Relaxed structures: SrAg5

In SrAg5, a fraction x of the Ag atoms was replaced by Cu. Every composition used one cell of 6 atoms with 5 of these sites, and the atoms and the lattice relaxed.

SrAg5 (F-43m), relaxed in PBEsol+D3(BJ) (VASP):
{"group": "F-43m", "cell": {"a": 7.701}, "sites": [["Ag", "4c", 0.25, 0.25, 0.25], ["Ag", "16e", 0.1244, 0.1244, 0.6244], ["Sr", "4a", 0, 0, 0]]}

SrAg5 (F-43m), relaxed in MS-B86bl (VASP):
{"group": "F-43m", "cell": {"a": 7.959}, "sites": [["Ag", "4c", 0.25, 0.25, 0.25], ["Ag", "16e", 0.1242, 0.1242, 0.6242], ["Sr", "4a", 0, 0, 0]]}

SrAg5 (F-43m), relaxed in WC (SIESTA):
{"group": "F-43m", "cell": {"a": 7.838}, "sites": [["Ag", "4c", 0.25, 0.25, 0.25], ["Ag", "16e", 0.1244, 0.1244, 0.6244], ["Sr", "4a", 0, 0, 0]]}

SrCu2Ag3 (R3m), unstable to distortion according to a learned potential, relaxed in PBEsol (our DFT code):
{"group": "R3m", "cell": {"a": 5.527, "c": 12.566}, "sites": [["Ag", "9b", 0.0035, 0.5017, 0.1215], ["Cu", "3a", 0, 0, 0.2628], ["Cu", "3a", 0, 0, 0.6216], ["Sr", "3a", 0, 0, 0.001]]}

SrCu2Ag3 (R3m), unstable to distortion according to a learned potential, relaxed in PBEsol+D3(BJ) (VASP):
{"group": "R3m", "cell": {"a": 5.418, "c": 12.415}, "sites": [["Ag", "9b", 0.0031, 0.5016, 0.1227], ["Cu", "3a", 0, 0, 0.2585], ["Cu", "3a", 0, 0, 0.6225], ["Sr", "3a", 0, 0, 0.0008]]}

SrCu2Ag3 (R3m), unstable to distortion according to a learned potential, relaxed in r2SCAN+SOC (our DFT code):
{"group": "R3m", "cell": {"a": 5.611, "c": 12.627}, "sites": [["Ag", "9b", 0.0039, 0.5019, 0.1207], ["Cu", "3a", 0, 0, 0.2657], ["Cu", "3a", 0, 0, 0.6209], ["Sr", "3a", 0, 0, 0.0013]]}

SrCu2Ag3 (R3m), unstable to distortion according to a learned potential, relaxed in HSE06 (our DFT code):
{"group": "R3m", "cell": {"a": 5.68, "c": 12.811}, "sites": [["Ag", "9b", 0.0039, 0.5019, 0.1212], ["Cu", "3a", 0, 0, 0.2635], ["Cu", "3a", 0, 0, 0.6216], ["Sr", "3a", 0, 0, 0.0014]]}

SrCu3Ag2 (Imm2), relaxed in PBEsol (our DFT code):
{"group": "Imm2", "cell": {"a": 4.98, "b": 5.645, "c": 7.473}, "sites": [["Ag", "4d", 0, 0.2445, 0.6375], ["Cu", "2b", 0, 0.5, 0.1958], ["Cu", "4c", 0.2484, 0.5, 0.8892], ["Sr", "2a", 0, 0, 0.0006]]}

SrCu3Ag2 (Imm2), relaxed in PBEsol+D3(BJ) (VASP):
{"group": "Imm2", "cell": {"a": 4.967, "b": 5.512, "c": 7.248}, "sites": [["Ag", "4d", 0, 0.2468, 0.6313], ["Cu", "2b", 0, 0.5, 0.2138], ["Cu", "4c", 0.2473, 0.5, 0.8862], ["Sr", "2a", 0, 0, 0.0012]]}

SrCu3Ag2 (Imm2), relaxed in r2SCAN+SOC (our DFT code):
{"group": "Imm2", "cell": {"a": 4.977, "b": 5.751, "c": 7.614}, "sites": [["Ag", "4d", 0, 0.2424, 0.6412], ["Cu", "2b", 0, 0.5, 0.186], ["Cu", "4c", 0.249, 0.5, 0.8905], ["Sr", "2a", 0, 0, 0.0006]]}

SrCu3Ag2 (Imm2), relaxed in MS-B86bl (VASP):
{"group": "Imm2", "cell": {"a": 5.013, "b": 5.733, "c": 7.64}, "sites": [["Ag", "4d", 0, 0.2423, 0.6406], ["Cu", "2b", 0, 0.5, 0.1878], ["Cu", "4c", 0.2491, 0.5, 0.8901], ["Sr", "2a", 0, 0, 0.0008]]}

SrCu3Ag2 (Imm2), relaxed in HSE06 (our DFT code):
{"group": "Imm2", "cell": {"a": 5.115, "b": 5.795, "c": 7.616}, "sites": [["Ag", "4d", 0, 0.2438, 0.6358], ["Cu", "2b", 0, 0.5, 0.2005], ["Cu", "4c", 0.247, 0.5, 0.8885], ["Sr", "2a", 0, 0, 0.0008]]}

SrCu3Ag2 (Imm2), relaxed in WC (SIESTA):
{"group": "Imm2", "cell": {"a": 5.027, "b": 5.615, "c": 7.387}, "sites": [["Ag", "4d", 0, 0.2463, 0.633], ["Cu", "2b", 0, 0.5, 0.2072], ["Cu", "4c", 0.2467, 0.5, 0.8878], ["Sr", "2a", 0, 0, 0.0012]]}

SrCu4Ag (R3m), relaxed in PBEsol (our DFT code):
{"group": "R3m", "cell": {"a": 4.964, "c": 13.871}, "sites": [["Ag", "3a", 0, 0, 0.3705], ["Cu", "3a", 0, 0, 0.7895], ["Cu", "9b", 0.0012, 0.5006, 0.8634], ["Sr", "3a", 0, 0, 0.9998]]}

SrCu4Ag (R3m), relaxed in PBEsol+D3(BJ) (VASP):
{"group": "R3m", "cell": {"a": 4.916, "c": 13.338}, "sites": [["Ag", "3a", 0, 0, 0.3711], ["Cu", "3a", 0, 0, 0.7807], ["Cu", "9b", 0.0002, 0.5001, 0.8662], ["Sr", "3a", 0, 0, 0.9996]]}

SrCu4Ag (R3m), relaxed in r2SCAN+SOC (our DFT code):
{"group": "R3m", "cell": {"a": 4.985, "c": 14.244}, "sites": [["Ag", "3a", 0, 0, 0.3711], ["Cu", "3a", 0, 0, 0.7945], ["Cu", "9b", 0.0017, 0.5008, 0.8617], ["Sr", "3a", 0, 0, 0.9994]]}

SrCu4Ag (R3m), relaxed in HSE06 (our DFT code):
{"group": "R3m", "cell": {"a": 5.084, "c": 14.228}, "sites": [["Ag", "3a", 0, 0, 0.3726], ["Cu", "3a", 0, 0, 0.7858], ["Cu", "9b", 0.0016, 0.5008, 0.8642], ["Sr", "3a", 0, 0, 0.999]]}

SrCu5 (F-43m), relaxed in PBEsol+D3(BJ) (VASP):
{"group": "F-43m", "cell": {"a": 6.978}, "sites": [["Cu", "4c", 0.25, 0.25, 0.25], ["Cu", "16e", 0.1235, 0.1235, 0.6235], ["Sr", "4a", 0, 0, 0]]}

SrCu5 (F-43m), relaxed in MS-B86bl (VASP):
{"group": "F-43m", "cell": {"a": 7.173}, "sites": [["Cu", "4c", 0.25, 0.25, 0.25], ["Cu", "16e", 0.1231, 0.1231, 0.6231], ["Sr", "4a", 0, 0, 0]]}

SrCu5 (F-43m), relaxed in WC (SIESTA):
{"group": "F-43m", "cell": {"a": 7.059}, "sites": [["Cu", "4c", 0.25, 0.25, 0.25], ["Cu", "16e", 0.1234, 0.1234, 0.6234], ["Sr", "4a", 0, 0, 0]]}
